Relaxed structures from a DFT study of Al on C's site at the intrinsic stacking fault on (111) in C (Fd-3m)

They can include metastable forms, forms that only their symmetry keeps from distorting, and reference structures, such as a clean host or a free molecule. Many lattices were held, and may come from another functional. Learned potentials proposed many of the starting structures, and made any amorphous part.

The perfect crystal (C), relaxed in r2SCAN with the lattice free:
{"group": "Fd-3m", "origin": 2, "cell": {"a": 3.561}, "sites": [["C", "8a", 0.125, 0.125, 0.125]]}

A periodic cell with the fault and no guest (C), relaxed in r2SCAN:
{"group": "P-3m1", "cell": {"a": 2.518, "c": 22.672}, "sites": [["C", "2c", 0, 0, 0.194], ["C", "2c", 0, 0, 0.262], ["C", "2c", 0, 0, 0.466], ["C", "2d", "1/3", "2/3", 0.1033], ["C", "2d", "1/3", "2/3", 0.1713], ["C", "2d", "1/3", "2/3", 0.3753], ["C", "2d", "1/3", "2/3", 0.4433], ["C", "2d", "1/3", "2/3", 0.6474], ["C", "2d", "1/3", "2/3", 0.7154], ["C", "2d", "1/3", "2/3", 0.9195], ["C", "2d", "1/3", "2/3", 0.9885]]}

A periodic cell with the fault and a point defect at one site (1 Al and 263 C atoms, charge -1), relaxed in r2SCAN:
264
Lattice="7.5537 -4.3611 0 0 8.7223 0 0 0 22.6721" pbc="T T T"
C 3.778 -2.181 1.511
C 6.296 -2.181 1.511
C 0.001 0 1.511
C 2.519 0 1.511
C 5.037 0 1.511
C 1.26 2.18 1.511
C 3.778 2.18 1.511
C 6.296 2.18 1.511
C 0.001 4.361 1.51
C 2.519 4.361 1.511
C 5.037 4.361 1.511
C 1.26 6.541 1.511
C 5.037 -2.908 2.024
C 1.26 -0.727 2.024
C 3.778 -0.727 2.024
C 6.296 -0.727 2.024
C 0.001 1.453 2.024
C 2.519 1.453 2.024
C 5.037 1.453 2.024
C 1.26 3.634 2.023
C 3.778 3.634 2.024
C 6.296 3.634 2.024
C 0.001 5.814 2.024
C 2.519 5.814 2.024
C 5.036 -2.907 3.563
C 1.26 -0.727 3.564
C 3.777 -0.727 3.562
C 6.295 -0.727 3.563
C 0.001 1.454 3.564
C 2.519 1.454 3.564
C 5.037 1.454 3.564
C 1.26 3.634 3.562
C 3.778 3.635 3.563
C 6.296 3.634 3.562
C 0.001 5.814 3.563
C 2.519 5.814 3.563
C 6.295 -3.634 4.076
C 2.519 -1.455 4.076
C 5.035 -1.453 4.076
C 1.26 0.727 4.078
C 3.778 0.727 4.076
C 6.296 0.727 4.078
C 0 2.908 4.076
C 2.519 2.908 4.076
C 5.039 2.908 4.076
C 1.26 5.086 4.076
C 3.778 5.088 4.078
C 0.001 7.268 4.076
C 6.294 -3.634 5.615
C 5.034 -1.452 5.614
C 1.26 0.727 5.617
C 3.779 0.728 5.615
C 6.296 0.727 5.619
C -0.001 2.908 5.615
C 2.52 2.908 5.615
C 5.04 2.909 5.614
C 1.26 5.084 5.614
C 3.778 5.088 5.619
C 0.001 7.267 5.615
C 2.519 7.267 5.615
C 3.777 -2.18 6.132
C 6.289 -2.177 6.124
C 2.521 -0.001 6.128
C 5.036 0.001 6.132
C 1.26 2.183 6.128
C 3.784 2.184 6.123
C 6.297 2.181 6.132
C 0.001 4.36 6.132
C 2.519 4.36 6.132
C 5.037 4.362 6.132
C 7.552 4.36 6.128
C 1.26 6.534 6.123
C 3.776 -2.181 7.675
C 6.286 -2.176 7.657
C 2.522 -0.002 7.665
C 5.036 0.001 7.675
C 1.26 2.184 7.665
C 3.787 2.186 7.657
C 6.297 2.18 7.675
C 0 4.359 7.675
C 2.519 4.359 7.675
C 5.037 4.362 7.675
C 7.551 4.359 7.664
C 1.26 6.531 7.657
C 5.034 -2.905 8.187
C 7.534 -2.896 8.161
C 3.777 -0.726 8.191
C 6.292 -0.727 8.187
C 2.539 1.465 8.16
C 5.039 1.456 8.187
C 1.26 3.633 8.191
C 3.781 3.635 8.187
C 6.297 3.635 8.191
C 0.002 5.811 8.186
C 2.518 5.812 8.186
C 1.26 7.971 8.16
C 5.036 -2.906 9.731
C 7.547 -2.903 9.685
C 3.775 -0.726 9.74
C 6.293 -0.727 9.731
C 2.527 1.458 9.684
C 5.038 1.455 9.731
C 1.26 3.631 9.74
C 3.78 3.634 9.731
C 6.298 3.635 9.739
C 0.002 5.813 9.731
C 2.518 5.813 9.731
C 1.26 7.986 9.685
C 1.26 0.727 10.04
C 6.296 0.727 10.25
C 3.778 5.088 10.25
C 6.294 -3.628 10.251
C 5.033 -1.452 10.254
C 7.548 -1.456 10.251
C 3.78 0.734 10.251
C 2.526 2.905 10.251
C 5.041 2.909 10.254
C 1.26 5.083 10.254
C 0.006 7.263 10.251
C 2.514 7.263 10.251
C 5.026 -1.448 11.824
C 7.512 -1.427 11.836
Al 1.26 0.726 11.831
C 3.822 0.749 11.836
C 6.296 0.726 11.82
C 2.561 2.934 11.836
C 5.047 2.913 11.824
C 7.552 2.857 11.836
C 1.26 5.076 11.824
C 3.778 5.088 11.82
C 6.251 5.11 11.836
C 2.521 7.218 11.836
C 3.775 -0.725 12.348
C 6.275 -0.696 12.339
C 7.537 1.42 12.339
C 5.074 1.456 12.339
C 1.26 3.631 12.348
C 6.299 3.636 12.348
C 3.798 3.665 12.339
C 2.536 5.781 12.339
C 4.999 5.816 12.339
C 7.361 -2.796 12.429
C 2.712 1.565 12.428
C 1.26 7.772 12.429
C 7.515 -2.885 13.933
C 3.774 -0.725 13.916
C 6.289 -0.718 13.913
C 7.55 1.443 13.913
C 2.558 1.476 13.933
C 5.048 1.455 13.913
C 1.26 3.63 13.916
C 3.784 3.643 13.913
C 6.3 3.636 13.916
C 2.523 5.804 13.913
C 5.026 5.816 13.913
C 1.26 7.95 13.933
C 5.033 -1.452 14.43
C 7.546 -1.445 14.446
C 1.26 0.727 14.427
C 3.79 0.729 14.446
C 6.296 0.726 14.436
C 2.527 2.916 14.446
C 5.041 2.909 14.43
C 7.551 2.895 14.446
C 1.26 5.083 14.43
C 3.778 5.088 14.436
C 6.284 5.09 14.446
C 2.523 7.256 14.446
C 5.037 -1.454 15.973
C 7.553 -1.447 15.978
C 1.26 0.727 15.966
C 3.785 0.725 15.978
C 6.296 0.727 15.977
C 2.521 2.914 15.978
C 5.037 2.907 15.973
C 7.55 2.902 15.978
C 1.26 5.087 15.974
C 3.778 5.087 15.976
C 6.289 5.086 15.979
C 2.524 7.263 15.979
C 3.78 -2.182 16.492
C 6.294 -2.18 16.489
C 2.521 -0.001 16.485
C 5.039 -0.001 16.492
C 1.26 2.182 16.485
C 3.779 2.181 16.489
C 6.294 2.179 16.492
C 0.001 4.363 16.492
C 2.519 4.363 16.492
C 5.035 4.36 16.492
C 1.26 6.54 16.489
C 0 8.721 16.485
C 3.78 -2.182 18.029
C 6.296 -2.181 18.027
C 0.001 -0.001 18.025
C 2.52 0 18.025
C 5.038 -0.001 18.029
C 1.26 2.181 18.025
C 3.779 2.181 18.027
C 6.295 2.18 18.029
C 0.001 4.362 18.029
C 2.519 4.362 18.029
C 5.036 4.36 18.029
C 1.26 6.541 18.028
C 5.037 -2.908 18.542
C 1.26 -0.727 18.539
C 3.779 -0.728 18.541
C 6.296 -0.727 18.542
C 0.001 1.453 18.539
C 2.519 1.453 18.539
C 5.037 1.453 18.542
C 1.26 3.634 18.541
C 3.778 3.634 18.542
C 6.296 3.634 18.541
C 0.001 5.815 18.542
C 2.52 5.815 18.542
C 5.038 -2.908 20.08
C 1.261 -0.727 20.078
C 3.778 -0.727 20.08
C 6.297 -0.727 20.08
C 0.002 1.453 20.078
C 2.519 1.453 20.078
C 5.037 1.453 20.08
C 1.26 3.634 20.079
C 3.778 3.634 20.08
C 6.296 3.634 20.079
C 0.002 5.815 20.08
C 2.52 5.815 20.08
C 6.297 -3.635 20.592
C 2.519 -1.454 20.592
C 5.037 -1.454 20.593
C 1.261 0.727 20.591
C 3.778 0.726 20.592
C 6.296 0.726 20.593
C 0.002 2.907 20.592
C 2.519 2.907 20.593
C 5.037 2.907 20.593
C 1.261 5.088 20.593
C 3.778 5.088 20.593
C 0.002 7.269 20.592
C 6.296 -3.634 22.131
C 2.519 -1.454 22.131
C 5.037 -1.454 22.131
C 1.26 0.727 22.13
C 3.778 0.727 22.131
C 6.296 0.727 22.131
C 0.001 2.907 22.131
C 2.519 2.907 22.131
C 5.037 2.907 22.131
C 1.26 5.088 22.131
C 3.778 5.088 22.131
C 0.001 7.268 22.131
C 3.778 -2.181 22.644
C 6.296 -2.181 22.644
C 0.001 0 22.644
C 2.519 0 22.644
C 5.037 0 22.644
C 1.26 2.18 22.644
C 3.778 2.18 22.645
C 6.296 2.18 22.644
C 0.001 4.361 22.644
C 2.519 4.361 22.644
C 5.037 4.361 22.644
C 1.26 6.542 22.644

A periodic cell with the fault and a point defect at one site (1 Al and 263 C atoms, charge -1), relaxed in r2SCAN:
264
Lattice="7.5537 -4.3611 0 0 8.7223 0 0 0 22.6721" pbc="T T T"
C 3.777 -2.181 1.509
C 6.296 -2.181 1.51
C 0.001 0 1.509
C 2.518 0 1.509
C 5.036 0 1.509
C 1.26 2.18 1.509
C 3.777 2.18 1.51
C 6.296 2.181 1.509
C 0.001 4.361 1.509
C 2.519 4.361 1.509
C 5.037 4.361 1.509
C 1.26 6.542 1.51
C 5.036 -2.907 2.023
C 1.26 -0.727 2.024
C 3.777 -0.726 2.022
C 6.295 -0.727 2.023
C 0.001 1.453 2.023
C 2.518 1.454 2.024
C 5.037 1.454 2.023
C 1.26 3.633 2.022
C 3.778 3.634 2.023
C 6.296 3.635 2.022
C 0.001 5.815 2.023
C 2.519 5.815 2.023
C 5.036 -2.907 3.561
C 1.26 -0.727 3.563
C 3.776 -0.726 3.559
C 6.295 -0.726 3.561
C 0.001 1.454 3.563
C 2.518 1.454 3.563
C 5.037 1.454 3.561
C 1.26 3.633 3.559
C 3.778 3.635 3.561
C 6.297 3.635 3.559
C 0.001 5.814 3.561
C 2.519 5.814 3.561
C 6.295 -3.634 4.075
C 2.519 -1.454 4.075
C 5.033 -1.451 4.071
C 1.26 0.727 4.079
C 3.778 0.727 4.075
C 6.295 0.727 4.075
C 0.001 2.908 4.075
C 2.519 2.908 4.075
C 5.04 2.91 4.071
C 1.26 5.084 4.071
C 3.778 5.088 4.075
C 0.001 7.269 4.075
C 6.294 -3.632 5.613
C 7.552 -1.453 5.613
C 5.03 -1.45 5.606
C 1.26 0.727 5.621
C 3.779 0.729 5.613
C 6.295 0.727 5.615
C 2.521 2.908 5.613
C 5.043 2.911 5.606
C 1.26 5.081 5.606
C 3.778 5.088 5.615
C 0.001 7.266 5.613
C 2.518 7.266 5.613
C 3.775 -2.18 6.128
C 6.282 -2.173 6.114
C 2.52 -0.001 6.133
C 5.035 0.002 6.128
C 1.26 2.182 6.133
C 3.79 2.188 6.114
C 6.298 2.181 6.128
C 0 4.359 6.128
C 2.519 4.359 6.128
C 5.038 4.363 6.128
C 1.26 6.527 6.114
C -0.001 8.722 6.132
C 6.277 -2.17 7.64
C 3.796 2.191 7.64
C 1.26 6.521 7.64
C 2.523 -0.002 7.674
C 5.036 0.004 7.671
C 7.552 -0.002 7.671
C 1.26 2.186 7.674
C 6.299 2.18 7.671
C 2.521 4.359 7.671
C 5.037 4.365 7.671
C 7.55 4.359 7.674
C 3.774 6.541 7.671
C 5.028 -2.903 8.182
C 7.516 -2.885 8.165
C 3.777 -0.726 8.189
C 6.288 -0.721 8.182
C 2.557 1.476 8.165
C 5.045 1.458 8.182
C 1.26 3.634 8.189
C 3.785 3.64 8.182
C 6.296 3.635 8.189
C 0 5.806 8.182
C 2.52 5.806 8.182
C 1.26 7.951 8.165
C 7.371 -2.801 9.658
C 3.775 -0.725 9.733
C 6.275 -0.699 9.737
C 7.541 1.422 9.737
C 5.07 1.458 9.737
C 2.702 1.56 9.658
C 1.26 3.631 9.733
C 6.298 3.636 9.733
C 3.798 3.662 9.737
C 2.532 5.784 9.737
C 5.002 5.819 9.737
C 1.26 7.784 9.658
C 7.513 -1.428 10.24
C 3.821 0.75 10.24
C 6.295 0.727 10.249
C 2.56 2.933 10.24
C 7.552 2.859 10.24
C 3.777 5.088 10.249
C 6.252 5.111 10.24
C 2.52 7.22 10.24
C 5.026 -1.448 10.252
Al 1.259 0.727 10.257
C 5.047 2.914 10.252
C 1.26 5.076 10.252
C 6.294 -3.628 11.827
C 5.034 -1.452 11.823
C 7.548 -1.456 11.827
C 3.779 0.733 11.827
C 6.295 0.727 11.823
C 2.525 2.905 11.827
C 5.039 2.909 11.823
C 1.26 5.085 11.823
C 3.778 5.088 11.823
C 0.005 7.264 11.827
C 2.514 7.264 11.827
C 1.26 0.727 12.034
C 5.035 -2.907 12.348
C 3.776 -0.726 12.342
C 6.294 -0.726 12.348
C 5.038 1.454 12.348
C 1.26 3.632 12.342
C 3.779 3.635 12.348
C 6.297 3.635 12.342
C 0 5.813 12.348
C 2.519 5.814 12.348
C 7.549 -2.904 12.397
C 2.524 1.457 12.397
C 1.26 7.989 12.397
C 5.033 -2.906 13.915
C 7.536 -2.897 13.948
C 3.774 -0.725 13.914
C 6.292 -0.725 13.915
C 2.537 1.464 13.948
C 5.039 1.455 13.915
C 1.26 3.631 13.914
C 3.78 3.636 13.915
C 6.298 3.636 13.914
C 0 5.811 13.915
C 2.519 5.811 13.915
C 1.259 7.974 13.948
C 5.034 -1.452 14.432
C 7.55 -1.449 14.444
C 3.784 0.728 14.445
C 6.295 0.727 14.433
C 2.523 2.912 14.444
C 5.039 2.909 14.432
C 7.552 2.901 14.444
C 1.26 5.085 14.432
C 3.777 5.088 14.433
C 6.289 5.089 14.444
C 2.52 7.262 14.445
C 1.259 0.727 14.455
C 2.522 -1.457 15.98
C 5.036 -1.454 15.974
C 1.259 0.727 15.983
C 3.782 0.725 15.98
C 6.295 0.727 15.975
C 0 2.912 15.979
C 2.519 2.912 15.98
C 5.037 2.908 15.974
C 7.55 2.904 15.98
C 1.259 5.087 15.974
C 3.777 5.088 15.975
C 6.291 5.086 15.979
C 3.779 -2.182 16.491
C 6.294 -2.18 16.49
C 2.52 -0.001 16.492
C 5.038 -0.001 16.491
C 1.259 2.183 16.492
C 3.778 2.181 16.49
C 6.294 2.18 16.491
C 0 4.363 16.491
C 2.519 4.363 16.491
C 5.035 4.36 16.491
C 7.552 4.36 16.492
C 1.259 6.54 16.49
C 3.779 -2.181 18.029
C 6.295 -2.18 18.028
C 2.52 -0.001 18.029
C 5.038 -0.001 18.029
C 1.259 2.182 18.029
C 3.778 2.181 18.028
C 6.294 2.18 18.029
C 0.001 4.362 18.029
C 2.518 4.362 18.029
C 5.035 4.36 18.029
C 1.26 6.541 18.028
C 0 8.722 18.029
C 5.037 -2.908 18.542
C 1.26 -0.727 18.541
C 3.778 -0.727 18.542
C 6.296 -0.727 18.542
C 0 1.454 18.541
C 2.519 1.454 18.541
C 5.036 1.453 18.542
C 1.26 3.635 18.542
C 3.777 3.634 18.542
C 6.294 3.634 18.542
C 0 5.815 18.542
C 2.519 5.815 18.542
C 5.037 -2.908 20.08
C 1.26 -0.727 20.079
C 3.778 -0.727 20.08
C 6.296 -0.727 20.08
C 0.001 1.454 20.079
C 2.519 1.454 20.079
C 5.036 1.453 20.08
C 1.26 3.635 20.08
C 3.777 3.634 20.08
C 6.295 3.634 20.08
C 0.001 5.815 20.08
C 2.519 5.815 20.08
C 6.296 -3.635 20.593
C 2.519 -1.454 20.593
C 5.037 -1.454 20.593
C 1.26 0.727 20.592
C 3.778 0.727 20.593
C 6.296 0.727 20.593
C 0.001 2.907 20.593
C 2.519 2.907 20.593
C 5.036 2.907 20.593
C 1.26 5.088 20.593
C 3.778 5.088 20.593
C 0.001 7.268 20.593
C 6.296 -3.634 22.131
C 2.519 -1.454 22.131
C 5.037 -1.454 22.131
C 1.26 0.727 22.13
C 3.777 0.727 22.131
C 6.296 0.727 22.13
C 0.001 2.907 22.131
C 2.519 2.907 22.131
C 5.036 2.907 22.131
C 1.26 5.088 22.131
C 3.778 5.088 22.13
C 0.001 7.268 22.131
C 3.778 -2.181 22.643
C 6.296 -2.181 22.644
C 0.001 0 22.643
C 2.518 0 22.643
C 5.037 0 22.643
C 1.26 2.18 22.643
C 3.777 2.18 22.644
C 6.296 2.18 22.643
C 0.001 4.361 22.643
C 2.519 4.361 22.643
C 5.037 4.361 22.643
C 1.26 6.542 22.644

A periodic cell with the fault and a point defect at one site (1 Al and 263 C atoms, charge -1), relaxed in r2SCAN:
264
Lattice="7.5537 -4.3611 0 0 8.7223 0 0 0 22.6721" pbc="T T T"
C 3.777 -2.182 1.507
C 6.294 -2.181 1.507
C 0.001 0 1.506
C 2.518 0 1.508
C 5.035 0 1.506
C 1.259 2.18 1.508
C 3.777 2.18 1.508
C 6.296 2.181 1.507
C 0 4.361 1.507
C 2.518 4.36 1.506
C 5.037 4.361 1.507
C 1.259 6.541 1.507
C 5.036 -2.908 2.021
C 3.777 -0.728 2.02
C 6.293 -0.726 2.019
C 0 1.454 2.02
C 2.518 1.453 2.022
C 5.037 1.454 2.02
C 1.259 3.634 2.02
C 3.778 3.635 2.02
C 6.297 3.635 2.019
C 0 5.815 2.021
C 2.518 5.812 2.019
C 1.259 7.994 2.02
C 5.036 -2.908 3.562
C 7.552 -2.907 3.559
C 3.777 -0.729 3.559
C 6.292 -0.726 3.557
C 2.518 1.453 3.561
C 5.038 1.454 3.559
C 1.258 3.635 3.559
C 3.779 3.635 3.559
C 6.298 3.635 3.557
C 0 5.814 3.562
C 2.518 5.811 3.557
C 1.259 7.993 3.559
C 6.295 -3.634 4.075
C 5.036 -1.454 4.075
C 7.548 -1.45 4.067
C 1.257 0.725 4.072
C 3.779 0.725 4.072
C 6.295 0.727 4.075
C 2.518 2.91 4.072
C 5.043 2.911 4.067
C 1.259 5.087 4.075
C 3.777 5.087 4.075
C 0.001 7.268 4.075
C 2.518 7.261 4.067
C 6.295 -3.634 5.618
C 5.036 -1.455 5.618
C 7.546 -1.449 5.6
C 1.255 0.724 5.609
C 3.781 0.724 5.609
C 6.296 0.727 5.618
C 2.518 2.912 5.609
C 5.045 2.912 5.6
C 1.259 5.088 5.618
C 3.778 5.088 5.618
C 0.001 7.268 5.618
C 2.518 7.258 5.6
C 6.294 -2.18 6.13
C 2.518 -0.025 6.105
C 5.038 -0.001 6.132
C 1.238 2.193 6.105
C 3.799 2.193 6.105
C 6.296 2.181 6.13
C -0.001 4.361 6.13
C 2.518 4.363 6.132
C 5.037 4.361 6.13
C 7.552 4.36 6.132
C 1.26 6.54 6.13
C 3.777 6.54 6.13
C 2.518 -0.008 7.632
C 1.253 2.184 7.632
C 3.784 2.184 7.632
C 3.778 -2.178 7.677
C 6.297 -2.183 7.677
C 5.039 -0.002 7.679
C 6.294 2.178 7.677
C 0.003 4.36 7.677
C 2.518 4.365 7.679
C 5.034 4.36 7.677
C 7.551 4.359 7.679
C 1.259 6.544 7.677
C 2.518 1.454 7.979
C 5.036 -2.908 8.191
C 7.552 -2.912 8.193
C 3.783 -0.727 8.193
C 6.301 -0.73 8.195
C 5.039 1.449 8.193
C 1.262 3.638 8.193
C 3.775 3.638 8.193
C 6.29 3.631 8.195
C 0.001 5.815 8.191
C 2.518 5.821 8.195
C 1.254 7.996 8.193
C 5.036 -2.908 9.738
C 6.305 -0.733 9.742
C 6.285 3.628 9.742
C 0 5.815 9.738
C 2.518 5.826 9.742
C 7.51 -2.927 9.755
C 3.816 -0.755 9.755
C 5.08 1.434 9.755
Al 2.518 1.454 9.761
C 1.254 3.682 9.755
C 3.783 3.682 9.755
C 1.221 7.967 9.755
C 2.518 -1.451 10.265
C 5.056 -1.485 10.253
C 1.065 0.615 10.346
C 3.971 0.615 10.346
C 6.332 0.725 10.253
C 0.003 2.906 10.265
C 5.034 2.906 10.265
C 7.535 2.876 10.253
C 2.518 3.132 10.346
C 1.242 5.12 10.253
C 3.795 5.12 10.253
C 6.258 5.087 10.253
C 5.042 -1.463 11.828
C 2.518 -1.45 11.832
C 1.219 0.704 11.848
C 3.817 0.704 11.848
C 6.306 0.726 11.828
C 0.004 2.905 11.832
C 5.033 2.905 11.832
C 7.548 2.898 11.828
C 2.518 2.954 11.848
C 1.254 5.098 11.828
C 3.782 5.098 11.828
C 6.284 5.087 11.828
C 6.298 -0.729 12.349
C 2.518 1.454 12.348
C 6.292 3.632 12.349
C 2.518 5.819 12.348
C 5.036 -2.908 12.354
C 7.542 -2.91 12.366
C 3.785 -0.736 12.366
C 5.049 1.452 12.366
C 1.255 3.646 12.366
C 3.781 3.646 12.366
C 0 5.815 12.354
C 1.251 7.986 12.366
C 5.036 -2.907 13.917
C 7.548 -2.906 13.921
C 3.778 -0.733 13.921
C 6.294 -0.727 13.915
C 2.518 1.454 13.91
C 5.042 1.456 13.921
C 1.255 3.639 13.921
C 3.782 3.639 13.921
C 6.296 3.635 13.915
C 0 5.815 13.917
C 2.518 5.814 13.915
C 1.258 7.989 13.921
C 6.294 -3.634 14.436
C 5.037 -1.455 14.436
C 7.552 -1.452 14.437
C 1.259 0.726 14.432
C 3.778 0.726 14.432
C 6.297 0.727 14.436
C 2.518 2.909 14.432
C 5.038 2.909 14.437
C 1.258 5.089 14.436
C 3.778 5.089 14.436
C 0 7.267 14.436
C 2.518 7.266 14.437
C 6.294 -3.635 15.973
C 2.518 -1.455 15.973
C 5.037 -1.454 15.973
C 1.259 0.727 15.97
C 3.777 0.727 15.97
C 6.296 0.726 15.973
C -0.001 2.908 15.973
C 2.518 2.908 15.97
C 5.037 2.908 15.973
C 1.259 5.089 15.973
C 3.777 5.089 15.973
C -0.001 7.268 15.973
C 3.777 -2.18 16.487
C 6.295 -2.181 16.487
C 0 0 16.485
C 2.518 0 16.485
C 5.036 0 16.485
C 1.259 2.181 16.485
C 3.777 2.181 16.485
C 6.295 2.18 16.487
C 0.001 4.361 16.487
C 2.518 4.362 16.485
C 5.036 4.362 16.487
C 1.259 6.542 16.487
C 3.777 -2.18 18.025
C 6.295 -2.181 18.025
C 0 0 18.024
C 2.518 0 18.024
C 5.036 0 18.024
C 1.259 2.181 18.023
C 3.777 2.181 18.024
C 6.295 2.181 18.025
C 0.001 4.361 18.025
C 2.518 4.361 18.024
C 5.036 4.362 18.025
C 1.259 6.542 18.025
C 5.036 -2.907 18.538
C 1.259 -0.726 18.537
C 3.777 -0.727 18.537
C 6.295 -0.727 18.537
C 0.001 1.454 18.537
C 2.518 1.454 18.537
C 5.036 1.454 18.537
C 1.259 3.635 18.537
C 3.777 3.635 18.537
C 6.295 3.635 18.537
C 0 5.815 18.538
C 2.518 5.815 18.537
C 5.036 -2.907 20.076
C 1.259 -0.727 20.076
C 3.777 -0.727 20.076
C 6.295 -0.727 20.076
C 0 1.454 20.076
C 2.518 1.454 20.075
C 5.036 1.454 20.076
C 1.259 3.634 20.076
C 3.777 3.634 20.076
C 6.295 3.634 20.076
C 0 5.815 20.076
C 2.518 5.815 20.076
C 6.295 -3.634 20.589
C 2.518 -1.454 20.589
C 5.036 -1.454 20.589
C 1.259 0.727 20.589
C 3.777 0.727 20.589
C 6.295 0.727 20.589
C 0 2.908 20.589
C 2.518 2.907 20.589
C 5.036 2.908 20.589
C 1.259 5.088 20.589
C 3.777 5.088 20.589
C 0 7.269 20.589
C 6.295 -3.634 22.127
C 2.518 -1.454 22.127
C 5.036 -1.454 22.127
C 1.259 0.727 22.127
C 3.777 0.727 22.127
C 6.295 0.727 22.127
C 0 2.907 22.127
C 2.518 2.907 22.127
C 5.036 2.907 22.127
C 1.259 5.088 22.127
C 3.777 5.088 22.127
C 0.001 7.268 22.127
C 3.777 -2.181 22.64
C 6.295 -2.181 22.64
C 0.001 0 22.64
C 2.518 0 22.641
C 5.036 0 22.64
C 1.259 2.181 22.641
C 3.777 2.181 22.641
C 6.295 2.181 22.64
C 0 4.361 22.64
C 2.518 4.361 22.64
C 5.036 4.361 22.64
C 1.259 6.541 22.64
